Relaxed structures from a DFT study of the reaction C6H11O* + H* → C6H12O at a full inhibitor layer of 3-hexyne (bound by hexyne + H* → C6H11*; 2.7 per nm²) on amorphous TiO2 with 4.1 OH per nm²

They can include metastable forms and reference structures, such as a clean host or a free molecule. Learned potentials proposed many of the starting structures, and made any amorphous part.

A slab (C18H34O74Ti36), relaxed in r2SCAN+rVV10 with the first 47 atoms held:
162
Lattice="13 0 0 -6.5 11.2583 0 0 0 30" pbc="T T F"
O 7.145 3.862 6
O -3.152 5.491 6.403
O 4.19 3.112 6.476
O 3.922 0.177 6.751
Ti 8.773 4.061 6.781
O -2.293 8.465 6.923
O 9.6 2.466 7.042
Ti 5.65 3.967 7.07
Ti -2.344 6.75 7.475
Ti 3.905 1.723 7.724
O 5.365 5.664 7.66
Ti -2.189 10.043 7.885
O -0.652 6.258 7.987
Ti 9.406 1.253 8.396
O 8.118 4.448 8.43
O 4.618 8.38 8.356
O 4.009 11.092 8.418
O 5.609 2.754 8.466
O 7.615 0.843 8.588
O 2.293 1.978 8.579
O -0.467 9.516 8.633
O -3.709 9.711 8.83
Ti 5.281 6.845 9.042
O 4.681 0.531 9.054
O -3.212 6.684 9.059
O 7.301 7.459 9.077
O 1.489 4.777 9.332
O 6.505 10.214 9.357
Ti 4.756 9.804 9.48
Ti 6.247 1.338 9.596
Ti 8.244 5.801 9.605
Ti 0.101 5.889 9.558
Ti -5.105 9.102 9.731
O 9.809 2.031 9.945
O 3.756 6.204 9.909
Ti 1.299 1.832 10.098
Ti 0.307 9.35 10.187
O 2.165 9.78 10.227
O -0.526 1.768 10.281
O 6.402 5.481 10.282
O 0.693 7.411 10.531
Ti 2.87 4.807 10.566
O -1.097 5.112 10.661
O 4.293 3.589 10.766
O 5.373 8.192 10.752
O -0.17 11.157 10.923
O 1.778 0.325 10.963
Ti 10.987 1.455 11.211
O 6.792 2.527 11.179
O 8.918 5.086 11.171
O -1.405 8.981 11.227
O 1.804 3.081 11.347
O 4.396 10.749 11.272
Ti 5.824 4.206 11.439
O -4.409 8.786 11.44
Ti -2.442 4.998 11.863
Ti 2.658 10.209 11.957
O 8.779 0.781 12.124
O 10.731 3.115 12.147
O 1.938 5.526 12.093
Ti 1.581 7.32 12.213
O 3.144 8.137 12.228
O 4.644 5.589 12.3
Ti -2.824 8.606 12.305
Ti 5.077 7.485 12.353
O 0.935 9.364 12.497
O -2.434 6.8 12.571
Ti -0.77 10.528 12.589
Ti 2.104 0.039 12.728
O -2.722 10.605 12.732
Ti 7.515 1.835 12.888
O 11.86 1.213 13.113
O 6.779 6.934 13.055
Ti 1.834 3.349 13.226
O 6.034 0.841 13.364
O 6.164 3.913 13.375
O 5.451 8.945 13.462
O 2.129 1.602 13.585
O -5.636 10.344 13.661
O -2.164 4.833 13.842
Ti -1.505 3.034 13.899
O 0.644 6.877 13.912
O -1.246 9.072 13.856
O 3.436 10.388 13.864
Ti 5.342 10.793 13.904
O 8.468 3.022 13.966
O 0.238 3.654 13.995
H 0.484 5.926 14.05
Ti 4.645 5.021 14.122
O -3.817 8.187 14.078
Ti 7.261 8.339 14.072
O 3.157 4.016 14.264
Ti -2.924 6.515 14.484
O 4.097 6.784 14.457
O 8.119 0.675 14.796
Ti 7.359 4.38 14.966
Ti -0.301 8.162 14.989
O 8.626 5.704 15.145
O 10.687 2.474 15.397
Ti 2.494 10.247 15.496
H 1.263 1.016 15.63
O 5.801 5.151 15.552
O 5.6 11.136 15.623
Ti 8.91 2.023 15.699
O -1.597 7.081 15.66
O 6.579 8.051 15.713
O 0.951 9.274 15.727
Ti 4.802 7.568 15.951
O 3.693 9.006 16.12
O 7.667 3.238 16.33
C 0.975 0.954 16.679
C 12.781 0.045 16.787
H -0.158 2.808 16.755
H 2.06 7.218 16.817
O 9.449 0.298 16.87
H 1.574 3.012 17.027
H 0.201 5.503 17.07
H 1.82 0.502 17.206
C 0.72 2.36 17.224
H 4.019 3.355 17.496
C 2.097 6.379 17.512
O 4.424 6.681 17.501
H 6.941 0.318 17.691
H 10.576 2.261 17.823
H 4.947 10.097 17.831
C 8.938 0.987 17.927
H 5.46 4.261 17.934
H 9.395 4.826 17.883
C 0.771 5.842 17.945
C 3.319 6.029 17.948
C 5.846 10.699 17.901
H -0.125 7.82 18.083
C 9.6 2.112 18.281
H 0.546 2.338 18.303
C 4.53 3.85 18.325
C 7.668 0.452 18.5
H 1.854 9.637 18.525
H 0.887 4.963 18.582
C -0.05 6.907 18.679
H -2.195 4.487 18.894
C 9.713 4.521 18.882
C 3.653 4.948 18.931
H -1.065 6.562 18.883
H 4.77 3.095 19.077
H 0.937 0.095 19.174
H 7.25 1.178 19.197
H 8.039 3.204 19.235
C 9.13 3.155 19.24
C 1.415 10.372 19.203
C 6.494 10.807 19.24
H 2.734 4.521 19.334
H 9.388 5.285 19.589
H 0.43 7.178 19.622
H 6.745 9.798 19.591
H 0.476 9.961 19.574
H 4.188 5.412 19.767
H 11.861 1.244 19.994
H 2.093 10.499 20.048
C 12.085 0.213 20.278
H 9.43 2.883 20.26
H 4.635 10.94 20.357
H 12.552 0.221 21.265
